Relaxed structures: R-3c GaF3(10-14) on Cmc21 Sr2Nb2O7(010)

2 cells of GaF3(10-14) on 3 of Sr2Nb2O7(010), with [20-2-1] along [10-1]; the film is strained by +1.4% and −2.3% in the plane and +0.0% along its normal. The learned potential PET-MAD placed the film on the substrate, for up to three pairs of terminations. DFT then relaxed up to 6 Å on each side of the interface, with the rest of the substrate held and the rest of the film rigid, and the same atoms of each slab alone.

The strained slab of R-3c GaF3(10-14) alone (84 F and 28 Ga atoms), relaxed in r2SCAN+rVV10:
112
Lattice="3.9609 5.7132 0 -7.9218 5.7132 0 0 0 32" pbc="T T F"
F -3.616 4.828 6.831
F -4.343 9.771 6.882
F 0.199 2.204 6.981
F -0.156 6.842 7.021
Ga 0.697 1.372 8.414
Ga -3.228 4.172 8.377
Ga 2.749 4.167 8.392
Ga -1.159 7.003 8.422
F -1.637 5.191 8.492
F 3.12 6.019 8.524
F -5.602 8.047 8.474
F -0.841 8.861 8.508
F -2.277 2.799 9.233
F 1.133 4.605 9.239
F -6.256 5.679 9.216
F -2.808 7.446 9.224
F 0.197 2.182 10.028
F -3.786 5.035 9.954
F -0.248 6.766 10.037
F -4.202 9.61 9.976
Ga -1.409 2.529 10.926
Ga -5.369 5.384 10.898
Ga 0.611 5.357 10.927
F -4.913 7.202 10.935
Ga -3.348 8.215 10.902
F -1.808 9.272 10.934
F -0.96 4.35 10.952
F 2.154 6.413 10.954
F -2.986 2.955 11.847
F 1.531 3.999 11.845
F -6.937 5.817 11.846
F -2.426 6.864 11.843
F -4.43 5.1 12.535
F -3.914 9.021 12.535
F -0.479 2.25 12.562
F 0.058 6.153 12.566
Ga 0.452 0.887 13.49
Ga -3.509 3.743 13.49
Ga 2.431 3.743 13.489
F -1.962 4.778 13.487
F 2.868 5.563 13.491
Ga -1.53 6.599 13.489
F -5.923 7.635 13.487
F -1.093 8.42 13.491
F -2.597 2.375 14.441
F 0.859 4.161 14.449
F -6.558 5.232 14.441
F -3.102 7.018 14.449
F -0.104 1.681 15.123
F -4.066 4.538 15.123
F -0.604 6.323 15.122
F -4.565 9.18 15.122
Ga -1.678 2.101 16.078
F -1.241 3.921 16.081
Ga -5.639 4.957 16.078
Ga 0.304 4.958 16.08
F 1.851 5.992 16.077
F -5.202 6.778 16.081
Ga -3.657 7.814 16.08
F -2.11 8.849 16.077
F -3.25 2.519 17.039
F 1.216 3.59 17.031
F -7.211 5.376 17.039
F -2.746 6.447 17.031
F -0.752 1.824 17.712
F -4.713 4.681 17.712
F -0.253 5.753 17.713
F -4.214 8.609 17.713
Ga 0.156 0.459 18.67
Ga -3.805 3.316 18.67
Ga 2.135 3.315 18.668
F -2.258 4.35 18.667
F 2.572 5.136 18.671
Ga -1.826 6.172 18.668
F -6.219 7.207 18.667
F -1.389 7.992 18.671
F 0.563 3.733 19.629
F -3.398 6.59 19.629
F 1.067 7.661 19.621
F -2.894 10.518 19.621
F -0.378 1.243 20.316
F -4.339 4.1 20.316
F -0.924 5.9 20.315
F -4.885 8.756 20.315
F -1.552 3.494 21.227
F 1.562 5.557 21.221
F -5.513 6.351 21.227
F -2.399 8.413 21.221
Ga -1.95 1.665 21.252
Ga -5.911 4.522 21.252
Ga -0.01 4.552 21.255
Ga -3.971 7.409 21.255
F 0.838 3.157 22.181
F -3.123 6.013 22.181
F 0.418 7.731 22.169
F -3.543 10.587 22.169
F -1.067 1.378 22.939
F -5.028 4.234 22.939
F -0.55 5.324 22.937
F -4.511 8.181 22.937
F -2.522 3.9 23.661
F 2.229 4.732 23.688
F -6.483 6.756 23.661
F -1.732 7.588 23.688
Ga 1.789 2.901 23.782
Ga 3.852 5.699 23.775
Ga -2.172 5.758 23.782
Ga -0.109 8.556 23.775
F 0.365 7.736 25.225
F -3.596 10.593 25.225
F 0.9 3.023 25.26
F -3.061 5.88 25.26
